Relaxed structures from a DFT study of interstitial Cl at the 1/2⟨110⟩ edge dislocation in Rh (Fm-3m)

They can include metastable forms and reference structures, such as a clean host or a free molecule. Learned potentials proposed many of the starting structures, and made any amorphous part.

The defect in the dipole's cell (ClRh744), relaxed in PBEsol with the first 506 atoms held:
745
Lattice="41.6992 0 0 0.0692 26.1953 2.3156 0 0 9.2623" pbc="T T T"
Rh 16.78 1.034 0.742
Rh 36.153 1.019 0.745
Rh 14 1.176 0.719
Rh 38.925 1.153 0.724
Rh 0.006 1.285 0.7
Rh 11.214 1.309 0.691
Rh 2.791 1.379 0.671
Rh 5.601 1.407 0.656
Rh 8.422 1.389 0.664
Rh 22.491 7.32 0.716
Rh 25.157 7.276 0.715
Rh 27.825 7.275 0.715
Rh 30.493 7.317 0.715
Rh 19.832 7.403 0.717
Rh 33.156 7.396 0.716
Rh 17.188 7.516 0.725
Rh 35.806 7.503 0.72
Rh 38.43 7.634 0.739
Rh 14.578 7.658 0.751
Rh 12.017 7.824 0.811
Rh 41.007 7.792 0.788
Rh 1.848 7.905 0.868
Rh 4.384 7.889 0.949
Rh 9.481 7.899 0.9
Rh 6.939 7.875 0.963
Rh 7.033 3.547 1.344
Rh 12.718 3.399 1.441
Rh 1.308 3.503 1.411
Rh 9.903 3.521 1.391
Rh 4.162 3.551 1.354
Rh 18.252 3.119 1.499
Rh 34.696 3.109 1.502
Rh 37.447 3.234 1.481
Rh 15.493 3.253 1.474
Rh 40.213 3.371 1.452
Rh 21.224 9.548 1.485
Rh 23.859 9.484 1.477
Rh 26.498 9.463 1.474
Rh 29.138 9.481 1.477
Rh 31.776 9.541 1.483
Rh 18.597 9.649 1.496
Rh 34.407 9.638 1.492
Rh 15.987 9.783 1.515
Rh 37.022 9.764 1.509
Rh 13.395 9.936 1.548
Rh 39.62 9.91 1.537
Rh 16.181 16.405 1.539
Rh 36.844 16.389 1.54
Rh 0.509 10.043 1.577
Rh 3.093 10.103 1.615
Rh 5.663 10.103 1.632
Rh 8.229 10.099 1.623
Rh 10.809 10.058 1.59
Rh 13.569 16.535 1.557
Rh 39.457 16.518 1.558
Rh 0.388 16.619 1.567
Rh 10.941 16.633 1.568
Rh 3.026 16.684 1.574
Rh 5.665 16.708 1.577
Rh 8.304 16.691 1.575
Rh 5.607 5.671 1.94
Rh 2.731 5.662 2.002
Rh 8.459 5.662 1.965
Rh 11.401 5.601 2.108
Rh 16.992 5.339 2.244
Rh 35.967 5.327 2.25
Rh 14.24 5.472 2.208
Rh 38.702 5.452 2.223
Rh 41.498 5.583 2.156
Rh 7.062 25.436 2.25
Rh 22.426 5.138 2.272
Rh 25.132 5.09 2.277
Rh 27.836 5.09 2.277
Rh 30.541 5.136 2.273
Rh 19.714 5.225 2.262
Rh 33.25 5.219 2.264
Rh 19.958 11.789 2.258
Rh 33.052 11.78 2.257
Rh 17.351 11.916 2.278
Rh 35.662 11.901 2.276
Rh 38.263 12.043 2.299
Rh 14.754 12.065 2.305
Rh 12.157 12.201 2.336
Rh 40.862 12.181 2.328
Rh 14.976 18.669 2.328
Rh 38.056 18.652 2.33
Rh 1.667 18.846 2.336
Rh 12.33 18.779 2.334
Rh 40.704 18.763 2.335
Rh 4.334 18.893 2.336
Rh 7.002 18.897 2.336
Rh 9.669 18.858 2.336
Rh 37.693 25.135 2.309
Rh 15.367 25.154 2.306
Rh 12.598 25.284 2.283
Rh 40.458 25.262 2.287
Rh 1.52 25.368 2.266
Rh 4.286 25.429 2.251
Rh 9.834 25.385 2.261
Rh 1.765 12.274 2.36
Rh 4.365 12.309 2.383
Rh 6.959 12.308 2.386
Rh 9.555 12.281 2.368
Rh 15.391 1.105 3.046
Rh 37.538 1.086 3.05
Rh 12.607 1.247 3.021
Rh 40.314 1.221 3.028
Rh 1.398 1.339 3
Rh 4.191 1.401 2.976
Rh 7.014 1.404 2.972
Rh 9.82 1.358 2.991
Rh 23.824 7.293 3.031
Rh 26.491 7.27 3.03
Rh 29.16 7.291 3.031
Rh 21.16 7.357 3.032
Rh 31.826 7.352 3.031
Rh 34.484 7.447 3.033
Rh 18.507 7.456 3.035
Rh 15.878 7.583 3.05
Rh 37.122 7.566 3.042
Rh 13.291 7.742 3.093
Rh 39.725 7.71 3.074
Rh 0.58 7.864 3.14
Rh 16.117 14.2 3.079
Rh 36.904 14.182 3.078
Rh 13.514 14.338 3.102
Rh 39.507 14.319 3.099
Rh 0.423 14.427 3.116
Rh 10.9 14.44 3.12
Rh 3.044 14.491 3.131
Rh 5.663 14.512 3.139
Rh 8.281 14.496 3.134
Rh 13.798 20.905 3.111
Rh 39.245 20.887 3.111
Rh 0.26 20.987 3.099
Rh 11.084 21.003 3.098
Rh 2.967 21.057 3.092
Rh 5.671 21.086 3.089
Rh 8.376 21.067 3.091
Rh 3.115 7.908 3.229
Rh 10.748 7.88 3.169
Rh 5.66 7.875 3.282
Rh 8.213 7.888 3.255
Rh 2.727 3.541 3.696
Rh 5.598 3.55 3.658
Rh 8.47 3.543 3.677
Rh 11.318 3.47 3.736
Rh 19.627 3.06 3.824
Rh 33.324 3.054 3.827
Rh 16.875 3.184 3.803
Rh 36.07 3.17 3.808
Rh 14.108 3.325 3.774
Rh 38.828 3.302 3.783
Rh 41.604 3.441 3.75
Rh 22.541 9.511 3.796
Rh 25.179 9.468 3.791
Rh 27.818 9.467 3.79
Rh 30.457 9.506 3.795
Rh 19.909 9.594 3.805
Rh 33.093 9.586 3.803
Rh 17.29 9.713 3.82
Rh 35.717 9.698 3.815
Rh 38.323 9.835 3.837
Rh 14.689 9.859 3.846
Rh 1.567 23.199 3.843
Rh 9.782 23.215 3.841
Rh 4.304 23.256 3.836
Rh 7.043 23.263 3.835
Rh 12.102 10.006 3.884
Rh 40.914 9.983 3.872
Rh 1.802 10.084 3.913
Rh 4.38 10.106 3.942
Rh 6.945 10.101 3.946
Rh 9.517 10.087 3.924
Rh 14.877 16.474 3.865
Rh 38.149 16.457 3.866
Rh 12.256 16.589 3.879
Rh 40.77 16.573 3.879
Rh 1.706 16.656 3.886
Rh 4.346 16.701 3.892
Rh 6.985 16.704 3.892
Rh 9.623 16.667 3.887
Rh 15.274 23.003 3.876
Rh 37.778 22.985 3.877
Rh 12.524 23.124 3.856
Rh 40.526 23.104 3.858
Rh 9.921 5.642 4.338
Rh 4.181 5.672 4.271
Rh 7.027 5.668 4.258
Rh 1.252 5.631 4.398
Rh 15.623 5.404 4.545
Rh 12.839 5.542 4.488
Rh 40.089 5.519 4.515
Rh 23.779 5.109 4.591
Rh 26.484 5.084 4.593
Rh 29.188 5.107 4.591
Rh 21.071 5.178 4.583
Rh 31.895 5.173 4.585
Rh 18.355 5.279 4.57
Rh 34.607 5.27 4.573
Rh 37.33 5.388 4.554
Rh 18.653 11.848 4.583
Rh 34.359 11.836 4.581
Rh 16.052 11.989 4.606
Rh 36.964 11.971 4.602
Rh 13.456 12.138 4.636
Rh 39.562 12.115 4.629
Rh 13.655 18.728 4.648
Rh 39.378 18.711 4.65
Rh 16.755 25.083 4.633
Rh 36.308 25.068 4.635
Rh 13.981 25.221 4.61
Rh 39.076 25.2 4.614
Rh 0.14 25.319 4.592
Rh 11.216 25.34 4.587
Rh 2.901 25.405 4.573
Rh 5.673 25.44 4.565
Rh 8.449 25.417 4.569
Rh 0.464 12.235 4.659
Rh 10.856 12.248 4.668
Rh 3.066 12.298 4.689
Rh 5.662 12.311 4.703
Rh 8.256 12.3 4.695
Rh 0.334 18.808 4.651
Rh 11.001 18.823 4.651
Rh 3 18.874 4.652
Rh 5.669 18.9 4.652
Rh 8.336 18.883 4.652
Rh 0.006 1.285 5.331
Rh 11.214 1.309 5.322
Rh 2.791 1.379 5.302
Rh 5.601 1.407 5.287
Rh 8.422 1.389 5.295
Rh 22.491 7.32 5.347
Rh 25.157 7.276 5.346
Rh 27.825 7.275 5.346
Rh 30.493 7.317 5.347
Rh 19.832 7.403 5.348
Rh 33.156 7.396 5.347
Rh 16.78 1.034 5.373
Rh 36.153 1.019 5.376
Rh 14 1.176 5.35
Rh 38.925 1.153 5.355
Rh 17.188 7.516 5.356
Rh 35.806 7.503 5.351
Rh 38.43 7.634 5.37
Rh 14.578 7.658 5.382
Rh 12.017 7.824 5.443
Rh 41.007 7.792 5.419
Rh 17.415 14.124 5.381
Rh 35.604 14.11 5.38
Rh 14.817 14.272 5.407
Rh 38.204 14.253 5.405
Rh 12.208 14.394 5.427
Rh 40.813 14.378 5.423
Rh 1.733 14.465 5.44
Rh 9.59 14.474 5.443
Rh 15.16 20.847 5.436
Rh 37.885 20.829 5.435
Rh 40.603 20.94 5.42
Rh 1.614 21.026 5.41
Rh 9.729 21.04 5.409
Rh 12.44 20.958 5.419
Rh 4.32 21.077 5.406
Rh 7.023 21.083 5.405
Rh 1.848 7.905 5.5
Rh 9.481 7.899 5.531
Rh 4.354 14.506 5.452
Rh 6.972 14.509 5.454
Rh 4.384 7.889 5.58
Rh 6.939 7.875 5.594
Rh 1.308 3.503 6.042
Rh 7.033 3.547 5.975
Rh 9.903 3.521 6.022
Rh 4.162 3.551 5.985
Rh 18.252 3.119 6.13
Rh 34.696 3.109 6.133
Rh 37.447 3.234 6.112
Rh 15.493 3.252 6.105
Rh 12.718 3.399 6.072
Rh 40.213 3.371 6.083
Rh 21.224 9.548 6.116
Rh 23.859 9.484 6.108
Rh 26.498 9.463 6.105
Rh 29.138 9.481 6.108
Rh 31.776 9.541 6.114
Rh 18.597 9.649 6.127
Rh 34.407 9.638 6.123
Rh 15.987 9.783 6.147
Rh 37.022 9.764 6.14
Rh 5.673 23.266 6.15
Rh 13.395 9.936 6.179
Rh 39.62 9.91 6.169
Rh 0.509 10.043 6.208
Rh 3.093 10.103 6.246
Rh 10.809 10.058 6.221
Rh 16.181 16.405 6.17
Rh 36.844 16.389 6.171
Rh 13.569 16.535 6.188
Rh 39.457 16.518 6.189
Rh 0.388 16.619 6.198
Rh 10.941 16.633 6.199
Rh 3.026 16.684 6.205
Rh 5.665 16.708 6.208
Rh 8.304 16.691 6.206
Rh 39.153 23.047 6.183
Rh 13.897 23.066 6.181
Rh 0.198 23.155 6.166
Rh 2.935 23.233 6.154
Rh 8.413 23.245 6.153
Rh 11.152 23.174 6.163
Rh 5.663 10.103 6.263
Rh 8.229 10.099 6.254
Rh 2.731 5.662 6.633
Rh 5.607 5.671 6.571
Rh 8.459 5.662 6.597
Rh 11.401 5.601 6.739
Rh 14.24 5.472 6.839
Rh 41.498 5.583 6.787
Rh 22.426 5.138 6.903
Rh 25.132 5.09 6.908
Rh 27.836 5.09 6.908
Rh 30.541 5.136 6.904
Rh 19.714 5.225 6.893
Rh 33.25 5.219 6.895
Rh 16.992 5.339 6.875
Rh 35.967 5.327 6.881
Rh 38.702 5.452 6.854
Rh 19.958 11.789 6.889
Rh 33.052 11.78 6.888
Rh 17.351 11.916 6.909
Rh 35.662 11.901 6.907
Rh 38.263 12.043 6.93
Rh 14.754 12.065 6.936
Rh 37.693 25.135 6.94
Rh 15.367 25.154 6.937
Rh 12.598 25.284 6.914
Rh 40.458 25.262 6.919
Rh 1.52 25.368 6.897
Rh 4.286 25.429 6.883
Rh 7.062 25.436 6.881
Rh 9.834 25.385 6.892
Rh 12.157 12.201 6.967
Rh 40.862 12.181 6.959
Rh 1.765 12.274 6.991
Rh 4.365 12.309 7.014
Rh 6.959 12.308 7.017
Rh 9.555 12.281 6.999
Rh 14.976 18.669 6.959
Rh 38.056 18.652 6.961
Rh 1.667 18.846 6.967
Rh 12.33 18.779 6.965
Rh 40.704 18.763 6.967
Rh 4.334 18.893 6.967
Rh 7.002 18.897 6.967
Rh 9.669 18.858 6.967
Rh 1.398 1.339 7.631
Rh 4.191 1.401 7.607
Rh 7.014 1.404 7.603
Rh 9.82 1.358 7.622
Rh 15.391 1.105 7.677
Rh 37.538 1.086 7.681
Rh 12.607 1.247 7.652
Rh 40.314 1.221 7.659
Rh 23.824 7.293 7.662
Rh 26.491 7.27 7.661
Rh 29.16 7.291 7.662
Rh 21.16 7.357 7.663
Rh 31.826 7.352 7.662
Rh 34.484 7.447 7.663
Rh 18.507 7.456 7.666
Rh 15.878 7.583 7.681
Rh 37.122 7.566 7.673
Rh 13.291 7.742 7.723
Rh 39.725 7.71 7.705
Rh 16.117 14.2 7.711
Rh 36.904 14.182 7.709
Rh 13.514 14.338 7.733
Rh 39.507 14.319 7.73
Rh 0.423 14.427 7.747
Rh 13.798 20.905 7.742
Rh 39.245 20.887 7.742
Rh 0.26 20.987 7.73
Rh 11.084 21.003 7.729
Rh 2.967 21.057 7.723
Rh 5.671 21.086 7.721
Rh 8.376 21.067 7.722
Rh 0.58 7.864 7.771
Rh 10.748 7.88 7.8
Rh 10.9 14.44 7.751
Rh 3.044 14.491 7.762
Rh 5.663 14.512 7.77
Rh 8.281 14.496 7.765
Rh 3.115 7.909 7.86
Rh 5.66 7.875 7.913
Rh 8.213 7.888 7.885
Rh 2.727 3.541 8.327
Rh 5.598 3.55 8.288
Rh 8.47 3.543 8.308
Rh 16.874 3.183 8.434
Rh 36.07 3.17 8.439
Rh 14.108 3.325 8.405
Rh 38.828 3.302 8.414
Rh 41.604 3.441 8.381
Rh 11.318 3.469 8.366
Rh 22.541 9.511 8.427
Rh 25.179 9.468 8.421
Rh 27.818 9.467 8.421
Rh 30.457 9.506 8.426
Rh 19.909 9.594 8.436
Rh 33.093 9.586 8.434
Rh 35.717 9.698 8.446
Rh 19.627 3.06 8.455
Rh 33.324 3.054 8.457
Rh 17.29 9.713 8.451
Rh 38.323 9.835 8.468
Rh 14.689 9.859 8.477
Rh 12.102 10.006 8.515
Rh 40.914 9.983 8.503
Rh 1.802 10.084 8.544
Rh 14.877 16.474 8.496
Rh 38.149 16.457 8.497
Rh 12.256 16.589 8.51
Rh 40.77 16.573 8.51
Rh 1.706 16.656 8.517
Rh 4.346 16.701 8.523
Rh 6.985 16.704 8.523
Rh 9.623 16.667 8.518
Rh 15.274 23.003 8.507
Rh 37.778 22.985 8.508
Rh 12.524 23.124 8.487
Rh 40.526 23.104 8.489
Rh 1.567 23.199 8.474
Rh 9.782 23.215 8.472
Rh 4.304 23.256 8.467
Rh 7.043 23.263 8.466
Rh 4.38 10.106 8.573
Rh 6.945 10.101 8.577
Rh 9.517 10.087 8.555
Rh 4.181 5.672 8.902
Rh 7.027 5.668 8.889
Rh 1.251 5.631 9.029
Rh 9.921 5.642 8.969
Rh 12.839 5.542 9.119
Rh 40.089 5.519 9.145
Rh 23.779 5.109 9.221
Rh 26.484 5.084 9.224
Rh 29.188 5.107 9.222
Rh 21.071 5.178 9.214
Rh 31.895 5.173 9.216
Rh 18.355 5.279 9.201
Rh 34.607 5.27 9.204
Rh 15.623 5.404 9.176
Rh 37.33 5.388 9.185
Rh 18.653 11.848 9.214
Rh 34.359 11.836 9.212
Rh 16.052 11.989 9.237
Rh 36.964 11.971 9.233
Rh 13.981 25.221 9.241
Rh 39.076 25.2 9.245
Rh 0.14 25.319 9.223
Rh 11.216 25.34 9.218
Rh 2.901 25.405 9.204
Rh 5.673 25.44 9.196
Rh 8.449 25.417 9.2
Rh 13.456 12.138 9.266
Rh 39.562 12.115 9.259
Rh 0.464 12.235 9.29
Rh 10.856 12.248 9.299
Rh 3.066 12.298 9.32
Rh 5.662 12.311 9.334
Rh 8.256 12.3 9.326
Rh 13.655 18.728 9.279
Rh 39.378 18.711 9.28
Rh 0.334 18.808 9.282
Rh 11.001 18.823 9.282
Rh 3 18.874 9.282
Rh 5.669 18.9 9.283
Rh 8.336 18.883 9.282
Rh 16.755 25.083 9.264
Rh 36.308 25.068 9.266
Rh 17.415 14.124 10.012
Rh 35.604 14.11 10.011
Rh 14.817 14.272 10.038
Rh 38.204 14.253 10.035
Rh 1.614 21.026 10.041
Rh 9.729 21.04 10.04
Rh 12.44 20.958 10.05
Rh 4.32 21.078 10.036
Rh 7.023 21.083 10.036
Rh 12.208 14.394 10.057
Rh 40.813 14.378 10.054
Rh 1.733 14.465 10.071
Rh 4.354 14.506 10.083
Rh 6.972 14.509 10.085
Rh 9.59 14.474 10.074
Rh 15.16 20.847 10.066
Rh 37.885 20.829 10.066
Rh 40.603 20.94 10.051
Rh 39.153 23.047 10.813
Rh 13.897 23.066 10.812
Rh 0.198 23.155 10.796
Rh 2.935 23.233 10.785
Rh 8.413 23.245 10.784
Rh 11.152 23.174 10.794
Rh 5.673 23.266 10.781
Rh 25.089 0.692 0.746
Rh 27.853 0.693 0.745
Rh 22.318 0.795 0.745
Rh 30.625 0.795 0.747
Rh 19.541 0.921 0.751
Rh 33.397 0.913 0.752
Rh 23.75 2.92 1.507
Rh 26.477 2.88 1.509
Rh 29.204 2.919 1.507
Rh 21.005 3.013 1.504
Rh 31.948 3.009 1.506
Rh 26.512 15.946 1.466
Rh 23.937 16.008 1.487
Rh 29.086 16.005 1.488
Rh 21.367 16.141 1.508
Rh 31.657 16.135 1.508
Rh 18.783 16.27 1.529
Rh 34.242 16.258 1.529
Rh 25.19 11.637 2.25
Rh 27.818 11.635 2.25
Rh 25.285 18.113 2.215
Rh 27.743 18.115 2.217
Rh 22.568 11.694 2.255
Rh 30.441 11.689 2.254
Rh 22.761 18.276 2.271
Rh 30.268 18.273 2.272
Rh 20.198 18.406 2.299
Rh 32.832 18.398 2.301
Rh 17.605 18.537 2.32
Rh 35.428 18.524 2.321
Rh 26.536 24.66 2.289
Rh 23.71 24.755 2.306
Rh 29.367 24.761 2.308
Rh 20.882 24.914 2.325
Rh 32.186 24.908 2.324
Rh 18.121 25.034 2.32
Rh 34.943 25.021 2.321
Rh 23.906 13.834 3.027
Rh 26.508 13.795 3.012
Rh 29.11 13.831 3.028
Rh 21.307 13.936 3.042
Rh 31.71 13.93 3.042
Rh 24.459 20.356 3.047
Rh 23.702 0.745 3.066
Rh 26.472 0.672 3.062
Rh 29.241 0.745 3.067
Rh 20.927 0.861 3.065
Rh 32.014 0.856 3.066
Rh 18.155 0.981 3.063
Rh 34.781 0.969 3.065
Rh 34.305 14.049 3.059
Rh 18.714 14.061 3.06
Rh 28.589 20.358 3.051
Rh 19.158 20.662 3.125
Rh 33.889 20.65 3.122
Rh 16.476 20.783 3.117
Rh 36.569 20.766 3.116
Rh 21.847 20.55 3.16
Rh 31.203 20.544 3.153
Rh 25.114 2.891 3.823
Rh 27.84 2.891 3.823
Rh 22.376 2.966 3.823
Rh 30.577 2.964 3.824
Rh 25.227 15.971 3.797
Rh 27.795 15.971 3.797
Rh 22.651 16.066 3.812
Rh 30.372 16.063 3.812
Rh 20.075 16.202 3.834
Rh 32.949 16.193 3.835
Rh 17.486 16.338 3.851
Rh 35.54 16.324 3.852
Rh 23.52 22.63 3.909
Rh 29.548 22.631 3.907
Rh 20.723 22.767 3.898
Rh 32.334 22.76 3.896
Rh 17.996 22.885 3.886
Rh 35.059 22.872 3.886
Cl 26.522 20.42 4.028
Rh 26.537 22.673 3.96
Rh 26.504 11.633 4.565
Rh 21.261 11.739 4.573
Rh 23.879 11.659 4.568
Rh 29.129 11.656 4.568
Rh 31.748 11.733 4.572
Rh 26.513 18.133 4.595
Rh 24.011 18.18 4.559
Rh 29.015 18.181 4.562
Rh 21.478 18.334 4.597
Rh 31.55 18.33 4.599
Rh 18.905 18.47 4.627
Rh 34.126 18.459 4.629
Rh 16.295 18.602 4.641
Rh 36.738 18.586 4.643
Rh 25.073 24.716 4.642
Rh 28.001 24.719 4.639
Rh 22.279 24.849 4.635
Rh 30.792 24.847 4.636
Rh 19.502 24.976 4.64
Rh 33.564 24.967 4.64
Rh 25.207 13.812 5.336
Rh 27.808 13.812 5.336
Rh 22.605 13.878 5.35
Rh 30.411 13.874 5.35
Rh 25.096 0.687 5.377
Rh 27.848 0.689 5.377
Rh 22.311 0.802 5.384
Rh 30.631 0.8 5.384
Rh 19.542 0.919 5.382
Rh 33.397 0.911 5.383
Rh 20.01 13.996 5.368
Rh 33.008 13.987 5.367
Rh 32.527 20.595 5.447
Rh 17.837 20.724 5.436
Rh 35.21 20.71 5.435
Rh 23.308 20.463 5.497
Rh 29.762 20.462 5.484
Rh 20.524 20.603 5.45
Rh 23.751 2.917 6.138
Rh 26.477 2.88 6.137
Rh 29.203 2.917 6.138
Rh 21.003 3.015 6.137
Rh 31.949 3.01 6.139
Rh 23.942 16.017 6.12
Rh 26.509 15.983 6.124
Rh 29.08 16.015 6.121
Rh 21.366 16.132 6.139
Rh 31.657 16.128 6.14
Rh 18.782 16.268 6.159
Rh 34.242 16.257 6.16
Rh 24.846 22.55 6.239
Rh 28.22 22.549 6.229
Rh 22.121 22.69 6.205
Rh 30.941 22.689 6.206
Rh 19.364 22.827 6.208
Rh 33.694 22.817 6.207
Rh 16.627 22.946 6.197
Rh 36.427 22.929 6.198
Rh 26.525 20.531 6.283
Rh 25.19 11.638 6.88
Rh 27.817 11.637 6.88
Rh 22.568 11.692 6.886
Rh 30.44 11.688 6.885
Rh 22.741 18.247 6.887
Rh 25.245 18.201 6.875
Rh 27.775 18.183 6.877
Rh 30.282 18.25 6.891
Rh 20.196 18.402 6.93
Rh 32.833 18.395 6.932
Rh 26.538 24.628 6.919
Rh 17.602 18.536 6.95
Rh 35.429 18.523 6.951
Rh 23.676 24.786 6.964
Rh 29.395 24.786 6.962
Rh 20.887 24.911 6.952
Rh 32.182 24.906 6.953
Rh 18.121 25.033 6.95
Rh 34.944 25.021 6.951
Rh 26.508 13.795 7.649
Rh 23.711 0.729 7.692
Rh 26.471 0.672 7.693
Rh 29.233 0.732 7.693
Rh 20.924 0.863 7.699
Rh 32.017 0.858 7.7
Rh 18.157 0.979 7.693
Rh 34.78 0.968 7.695
Rh 23.904 13.834 7.657
Rh 29.111 13.832 7.657
Rh 21.307 13.933 7.675
Rh 31.71 13.927 7.674
Rh 34.305 14.049 7.69
Rh 18.714 14.061 7.691
Rh 16.488 20.783 7.749
Rh 36.558 20.767 7.748
Rh 21.917 20.539 7.76
Rh 31.142 20.537 7.758
Rh 19.184 20.662 7.756
Rh 33.865 20.651 7.754
Rh 28.356 20.426 8.033
Rh 24.752 20.439 8.096
Rh 25.227 15.985 8.427
Rh 27.794 15.983 8.429
Rh 22.654 16.067 8.443
Rh 30.368 16.064 8.443
Rh 25.116 2.889 8.454
Rh 27.837 2.889 8.454
Rh 22.382 2.959 8.451
Rh 30.572 2.958 8.452
Rh 20.077 16.203 8.466
Rh 32.947 16.194 8.466
Rh 17.487 16.339 8.483
Rh 35.539 16.324 8.484
Rh 26.563 22.409 8.481
Rh 23.463 22.631 8.539
Rh 29.591 22.635 8.538
Rh 20.735 22.762 8.523
Rh 32.324 22.757 8.522
Rh 17.998 22.883 8.515
Rh 35.057 22.87 8.515
Rh 26.504 11.628 9.195
Rh 21.26 11.737 9.204
Rh 23.877 11.657 9.198
Rh 29.131 11.654 9.198
Rh 31.749 11.731 9.203
Rh 24.004 18.186 9.204
Rh 26.511 18.182 9.154
Rh 29.02 18.183 9.206
Rh 21.48 18.341 9.226
Rh 31.549 18.336 9.229
Rh 25.138 24.672 9.236
Rh 27.939 24.68 9.239
Rh 18.905 18.471 9.256
Rh 34.126 18.459 9.258
Rh 16.295 18.603 9.272
Rh 36.738 18.587 9.274
Rh 22.276 24.849 9.275
Rh 30.795 24.848 9.274
Rh 19.503 24.973 9.268
Rh 33.564 24.964 9.269
Rh 25.202 13.803 9.96
Rh 27.814 13.801 9.961
Rh 22.604 13.88 9.982
Rh 30.413 13.875 9.982
Rh 20.009 13.995 9.998
Rh 33.008 13.986 9.997
Rh 23.156 20.475 10.09
Rh 29.882 20.473 10.083
Rh 20.508 20.607 10.081
Rh 32.538 20.598 10.077
Rh 17.833 20.723 10.067
Rh 35.213 20.709 10.066
Rh 26.557 20.443 10.301
Rh 24.965 22.513 10.798
Rh 28.11 22.526 10.806
Rh 19.361 22.828 10.837
Rh 33.695 22.818 10.836
Rh 16.628 22.945 10.827
Rh 36.426 22.929 10.827
Rh 22.117 22.713 10.863
Rh 30.942 22.708 10.859
